Relaxed structures from a DFT study of interstitial H next to interstitial H in AlN (P63mc)

They can include metastable forms and reference structures, such as a clean host or a free molecule. Learned potentials proposed many of the starting structures, and made any amorphous part.

A periodic cell (Al80H2N80, charge +2), relaxed in r2SCAN:
162
Lattice="-12.4284 0 0 6.2142 -5.3816 9.9578 -1.5535 13.4541 0" pbc="T T T"
Al -10.879 4.488 0.001
Al -7.766 4.493 0
Al -4.66 4.487 0.002
Al -6.215 7.184 0.02
Al -7.768 9.872 0.01
Al -4.664 9.873 0.011
Al -12.5 1.83 0.069
Al -9.254 1.828 0.066
H -12.435 12.433 1.092
N -7.782 -0.892 1.885
N -4.661 -0.886 1.888
N -1.541 -0.892 1.886
N -9.319 1.797 1.929
N -6.22 1.789 1.895
N -3.102 1.79 1.894
N -0.007 1.8 1.932
N -10.88 4.483 1.897
N -7.773 4.483 1.902
N -4.659 4.481 1.904
N -1.549 4.486 1.892
N -9.329 7.176 1.898
N -3.102 7.176 1.899
N 0 7.192 1.887
N -10.882 9.895 1.875
N -7.761 9.868 1.937
N -4.669 9.868 1.938
N -1.548 9.894 1.876
N -6.215 7.185 1.952
N -10.877 -0.89 2.096
Al -7.763 0.898 2.507
Al -4.66 0.906 2.486
Al -1.561 0.898 2.51
Al -10.878 0.951 2.547
Al -9.329 3.599 2.499
Al -6.215 3.582 2.477
Al -3.097 3.584 2.479
Al -0.005 3.603 2.508
Al -10.888 6.279 2.477
Al -7.785 6.271 2.477
Al -4.644 6.268 2.476
Al -1.543 6.279 2.475
Al -9.344 8.969 2.456
Al -6.215 8.972 2.512
Al -3.087 8.969 2.457
Al -0.001 8.982 2.476
Al -10.833 11.645 2.545
Al -1.599 11.644 2.547
Al -7.768 11.687 2.465
Al -4.662 11.687 2.466
N -9.316 -1.792 4.421
N -6.223 -1.757 4.361
N -3.099 -1.758 4.362
N -0.009 -1.794 4.423
N -7.774 0.903 4.398
N -4.658 0.904 4.386
N -1.549 0.9 4.4
N 1.548 0.9 4.422
N -9.339 3.58 4.389
N -6.216 3.58 4.376
N -3.091 3.577 4.377
N -0.001 3.588 4.4
N -7.789 6.259 4.397
N -4.641 6.259 4.397
N -1.543 6.271 4.373
N 1.541 6.272 4.374
N -9.359 8.969 4.352
N -3.072 8.968 4.352
N -0.001 8.972 4.378
N -6.215 8.956 4.576
Al -4.646 4.44 4.946
Al -6.215 7.062 4.905
Al -9.357 7.18 4.943
Al -3.074 7.179 4.942
Al -7.88 9.932 4.896
Al -4.55 9.931 4.897
Al -7.774 -0.875 4.997
Al -4.661 -0.882 4.971
Al -1.549 -0.875 5.002
Al 1.551 -0.892 5.009
Al -9.327 1.795 4.999
Al -6.213 1.789 4.978
Al -3.103 1.791 4.984
Al -0.005 1.802 5.003
Al -7.782 4.443 4.953
Al -1.55 4.483 4.98
Al 1.545 4.485 4.985
Al -0.001 7.175 4.968
Al -1.535 9.866 4.99
Al 1.532 9.867 4.989
Al -6.215 8.998 6.656
N -6.251 -3.566 6.808
N -3.071 -3.566 6.809
N -7.78 4.445 6.846
N -4.649 4.444 6.842
N -9.356 7.191 6.837
N -3.074 7.19 6.836
N 0.001 -3.586 6.883
N 3.104 -3.586 6.882
N -7.769 -0.894 6.887
N -4.661 -0.907 6.871
N -1.553 -0.892 6.894
N 1.551 -0.895 6.898
N -6.213 1.785 6.875
N -3.103 1.784 6.885
N -0.002 1.799 6.899
N 3.101 1.788 6.894
N -1.554 4.486 6.883
N 1.551 4.488 6.887
N -0.001 7.181 6.872
N -6.215 7.15 6.971
Al -7.891 6.207 7.366
Al -4.539 6.206 7.364
Al -6.22 -1.782 7.464
Al -3.103 -1.781 7.467
Al 0.001 -1.792 7.479
Al 3.104 -1.79 7.476
Al -7.769 0.9 7.474
Al -4.661 0.893 7.466
Al -1.55 0.901 7.486
Al 1.547 0.898 7.487
Al -6.214 3.572 7.452
Al -3.092 3.568 7.471
Al -0.002 3.59 7.482
Al 3.09 3.571 7.476
Al -1.535 6.278 7.466
Al 1.533 6.279 7.468
Al -3.098 8.974 7.46
Al -0.001 8.971 7.47
Al 3.097 8.975 7.46
H -4.669 -3.809 8.589
Al -6.215 7.247 9.02
N -6.214 3.605 9.347
N -7.777 6.302 9.27
N -4.653 6.301 9.269
N -1.56 -4.478 9.357
N 1.553 -4.482 9.364
N 4.664 -4.478 9.357
N -4.663 -4.387 9.43
N -6.216 -1.802 9.362
N -3.109 -1.8 9.367
N -0.003 -1.792 9.377
N 3.108 -1.791 9.372
N -4.663 0.897 9.365
N -1.553 0.907 9.388
N 1.549 0.906 9.39
N 4.662 0.906 9.369
N -3.113 3.603 9.376
N -0.001 3.595 9.39
N 3.11 3.606 9.38
N -1.561 6.284 9.371
N 1.559 6.285 9.372
Al -6.214 1.805 9.947
Al -4.675 4.511 9.935
Al 4.674 4.511 9.936
Al -3.116 7.187 9.946
Al 3.114 7.188 9.947
Al 0.007 -3.585 9.955
Al 3.099 -3.584 9.954
Al 4.658 -0.886 9.953
Al -3.116 1.799 9.955
Al 3.111 1.8 9.956
Al -0.001 7.184 9.951

A periodic cell (Al80H2N80), relaxed in r2SCAN:
162
Lattice="-12.4284 0 0 6.2142 -5.3816 9.9578 -1.5535 13.4541 0" pbc="T T T"
Al -12.428 1.791 0.002
Al -9.321 1.794 0.001
Al -6.216 1.794 0.001
Al -3.11 1.792 0.001
Al -10.874 4.48 0.002
Al -7.768 4.485 0.001
Al -4.664 4.48 0.002
Al -9.318 7.176 0.002
Al -6.219 7.176 0.002
Al -7.769 9.867 0.001
Al -12.426 12.561 0.002
Al -9.32 12.56 0.001
Al -6.217 12.56 0.001
Al -3.111 12.561 0.002
H -1.556 8.073 0.321
H -1.55 8.071 1.056
N -10.874 -0.894 1.902
N -7.767 -0.896 1.901
N -4.662 -0.896 1.901
N -1.556 -0.893 1.903
N -9.32 1.793 1.901
N -6.215 1.793 1.901
N -3.109 1.792 1.901
N 0 1.792 1.902
N -10.873 4.481 1.902
N -7.768 4.484 1.902
N -4.664 4.481 1.902
N -1.554 4.477 1.899
N -9.319 7.175 1.902
N -6.218 7.175 1.902
N -3.127 7.164 1.923
N 0.019 7.164 1.923
N -10.869 9.87 1.9
N -7.768 9.867 1.901
N -4.667 9.87 1.901
N -1.554 9.89 1.924
Al -10.874 0.899 2.491
Al -7.768 0.897 2.49
Al -4.662 0.897 2.49
Al -1.556 0.899 2.491
Al -9.32 3.586 2.491
Al -6.216 3.585 2.491
Al -3.11 3.585 2.489
Al 0.001 3.584 2.49
Al -10.863 6.272 2.501
Al -7.768 6.278 2.492
Al -4.674 6.272 2.501
Al -1.555 6.257 2.511
Al -9.319 8.969 2.491
Al -6.217 8.97 2.492
Al -3.126 8.98 2.511
Al 0.018 8.98 2.512
Al -10.874 11.663 2.49
Al -7.768 11.66 2.489
Al -4.663 11.664 2.492
Al -1.554 11.676 2.503
N -9.323 -1.795 4.389
N -6.213 -1.795 4.388
N -3.108 -1.793 4.392
N -0.001 -1.787 4.4
N -7.768 0.896 4.389
N -4.661 0.897 4.39
N -1.555 0.898 4.391
N 1.553 0.898 4.39
N -9.322 3.588 4.39
N -6.215 3.587 4.39
N -3.107 3.587 4.388
N -0.002 3.587 4.389
N -7.769 6.28 4.391
N -4.666 6.278 4.397
N -1.555 6.276 4.401
N 1.556 6.278 4.397
N -9.322 8.97 4.392
N -6.215 8.97 4.392
N -3.111 8.972 4.402
N 0.001 8.972 4.402
Al -7.768 -0.9 4.975
Al -4.662 -0.897 4.979
Al -1.556 -0.894 4.984
Al 1.555 -0.895 4.983
Al -9.322 1.793 4.978
Al -6.215 1.793 4.978
Al -3.108 1.794 4.979
Al -0.001 1.794 4.98
Al -7.768 4.485 4.978
Al -4.66 4.484 4.978
Al -1.554 4.48 4.985
Al 1.551 4.484 4.978
Al -9.321 7.176 4.983
Al -6.217 7.176 4.984
Al -3.111 7.174 4.984
Al 0.002 7.174 4.984
Al -7.768 9.866 4.981
Al -4.665 9.869 4.987
Al -1.555 9.871 4.985
Al 1.556 9.868 4.986
N -6.214 -3.59 6.88
N -3.108 -3.587 6.884
N -0.001 -3.587 6.883
N 3.107 -3.589 6.883
N -7.768 -0.907 6.869
N -4.661 -0.899 6.879
N -1.555 -0.896 6.883
N 1.554 -0.898 6.881
N -6.213 1.792 6.875
N -3.107 1.794 6.879
N -0.001 1.794 6.879
N 3.105 1.792 6.876
N -7.768 4.487 6.876
N -4.653 4.488 6.871
N -1.554 4.484 6.882
N 1.546 4.488 6.872
N -9.322 7.176 6.882
N -6.214 7.176 6.882
N -3.107 7.177 6.882
N -0.001 7.176 6.882
Al -6.215 -1.796 7.468
Al -3.108 -1.793 7.472
Al -0.001 -1.793 7.47
Al 3.107 -1.795 7.47
Al -7.768 0.887 7.456
Al -4.66 0.896 7.465
Al -1.554 0.898 7.47
Al 1.552 0.897 7.466
Al -6.207 3.592 7.457
Al -3.107 3.588 7.469
Al -0.001 3.588 7.47
Al 3.1 3.592 7.458
Al -7.768 6.28 7.467
Al -4.66 6.279 7.469
Al -1.554 6.278 7.47
Al 1.552 6.279 7.469
Al -6.215 8.969 7.472
Al -3.108 8.97 7.471
Al -0.001 8.97 7.471
Al 3.107 8.97 7.471
N 4.66 0.86 9.339
N -6.184 3.607 9.34
N 3.075 3.606 9.341
N -4.659 -4.483 9.371
N -1.554 -4.483 9.37
N 1.551 -4.484 9.37
N 4.659 -4.483 9.371
N -6.211 -1.8 9.369
N -3.106 -1.795 9.371
N -0.003 -1.795 9.37
N 3.102 -1.799 9.37
N -4.65 0.89 9.366
N -1.554 0.896 9.37
N 1.541 0.891 9.366
N -3.103 3.587 9.369
N -0.006 3.588 9.37
N -7.768 6.293 9.367
N -4.658 6.285 9.37
N -1.555 6.279 9.37
N 1.55 6.285 9.37
Al -6.194 1.782 9.949
Al 3.085 1.781 9.95
Al 4.66 -0.908 9.953
Al -4.652 4.49 9.954
Al 1.544 4.491 9.954
Al 4.66 4.51 9.95

A periodic cell (Al80H2N80, charge -2), relaxed in r2SCAN:
162
Lattice="-12.4284 0 0 6.2142 -5.3816 9.9578 -1.5535 13.4541 0" pbc="T T T"
Al -12.418 1.761 0.002
Al -10.871 4.465 0
Al -12.427 7.118 0.012
Al -11.007 9.941 0.04
Al -1.421 9.94 0.04
Al -12.428 12.4 0.041
Al -9.278 12.583 0.011
Al -6.215 12.557 0.003
Al -3.15 12.582 0.011
H -12.428 10.76 0.591
N -7.754 -0.888 1.923
N -4.661 -0.894 1.91
N -1.567 -0.889 1.924
N -9.317 1.791 1.9
N -6.211 1.795 1.894
N -3.111 1.792 1.897
N -0.004 1.796 1.91
N -10.877 4.479 1.899
N -7.768 4.481 1.886
N -4.658 4.483 1.885
N -1.553 4.48 1.896
N -9.322 7.169 1.899
N -6.214 7.178 1.889
N -3.106 7.17 1.898
N 0.001 7.154 1.922
N -7.767 9.87 1.901
N -4.661 9.87 1.901
N -10.875 -0.866 1.973
N -10.846 9.847 1.971
N -1.582 9.846 1.971
Al -10.874 0.908 2.504
Al -7.765 0.901 2.497
Al -4.662 0.899 2.494
Al -1.556 0.899 2.499
Al -9.323 3.582 2.476
Al -6.213 3.588 2.475
Al -3.104 3.585 2.477
Al -0.002 3.587 2.493
Al -10.871 6.273 2.499
Al -7.769 6.277 2.474
Al -4.66 6.279 2.474
Al -1.558 6.274 2.497
Al -9.309 8.96 2.503
Al -6.215 8.978 2.473
Al -3.119 8.96 2.503
Al 0 8.965 2.502
Al -10.874 11.658 2.502
Al -7.767 11.659 2.5
Al -4.663 11.659 2.5
Al -1.554 11.657 2.502
N -9.314 -1.793 4.412
N -6.212 -1.793 4.4
N -3.111 -1.793 4.402
N -0.007 -1.794 4.412
N -7.766 0.905 4.396
N -4.661 0.901 4.392
N -1.554 0.9 4.401
N 1.553 0.909 4.41
N -9.335 3.58 4.361
N -6.214 3.588 4.358
N -3.093 3.578 4.361
N -0.002 3.59 4.394
N -7.765 6.275 4.358
N -4.663 6.275 4.358
N -1.56 6.273 4.396
N 1.559 6.272 4.397
N -9.306 8.959 4.406
N -6.215 8.987 4.361
N -3.124 8.959 4.406
N 0 8.959 4.409
Al -7.778 4.478 4.95
Al -6.215 7.188 4.949
Al -7.764 -0.89 4.988
Al -4.663 -0.891 4.989
Al -1.557 -0.897 4.987
Al 1.554 -0.895 4.977
Al -9.319 1.802 4.99
Al -6.214 1.812 4.996
Al -3.109 1.8 4.988
Al -0.001 1.799 4.991
Al -4.651 4.478 4.95
Al -1.559 4.481 4.989
Al 1.558 4.48 4.988
Al -9.304 7.162 5
Al -3.125 7.162 4.999
Al 0 7.166 4.988
Al -7.761 9.862 4.991
Al -4.67 9.861 4.991
Al -1.561 9.855 4.978
Al 1.562 9.857 4.978
N -7.833 4.445 6.796
N -4.594 4.445 6.796
N -6.214 7.251 6.796
N -6.213 -3.578 6.889
N -3.109 -3.579 6.889
N -0.004 -3.596 6.882
N 3.113 -3.595 6.882
N -7.764 -0.889 6.886
N -4.662 -0.889 6.886
N -1.555 -0.896 6.888
N 1.553 -0.9 6.882
N -6.213 1.82 6.876
N -3.102 1.788 6.885
N -0.002 1.794 6.889
N 3.103 1.789 6.888
N -1.547 4.478 6.886
N 1.547 4.478 6.887
N -9.298 7.158 6.88
N -3.129 7.157 6.879
N 0.001 7.166 6.885
Al -6.214 -1.793 7.476
Al -3.111 -1.794 7.475
Al -0.001 -1.801 7.463
Al 3.112 -1.797 7.462
Al -7.752 0.919 7.473
Al -4.675 0.918 7.473
Al -1.558 0.899 7.476
Al 1.557 0.897 7.471
Al -3.113 3.591 7.485
Al 0 3.593 7.481
Al 3.113 3.591 7.485
Al -6.214 3.708 7.502
Al -7.663 6.216 7.502
Al -4.765 6.217 7.502
Al -1.575 6.278 7.473
Al 1.575 6.278 7.473
Al -3.119 8.944 7.469
Al 3.12 8.945 7.47
Al -6.215 8.962 7.486
Al 0.001 8.961 7.464
H -6.214 5.379 8.129
N -4.661 -4.532 9.388
N -1.533 -4.462 9.37
N 1.552 -4.481 9.368
N 4.642 -4.463 9.374
N -6.212 -1.812 9.375
N -3.106 -1.812 9.373
N 0.003 -1.781 9.363
N 3.099 -1.794 9.364
N -4.65 0.862 9.373
N -1.56 0.903 9.373
N 1.558 0.91 9.369
N 4.652 0.864 9.372
N -6.214 3.437 9.363
N -3.144 3.608 9.384
N -0.001 3.596 9.378
N 3.144 3.61 9.385
N -7.892 6.349 9.364
N -1.532 6.284 9.374
N 1.531 6.285 9.375
N -4.536 6.35 9.364
Al -1.56 -0.896 9.949
Al 1.556 -0.884 9.947
Al -3.116 -3.623 9.955
Al 0.004 -3.575 9.952
Al 3.1 -3.581 9.954
Al 4.659 -0.914 9.954
Al -3.128 1.816 9.955
Al -0.001 1.803 9.951
Al 3.128 1.818 9.953
Al -1.58 4.491 9.956
Al 1.579 4.491 9.956
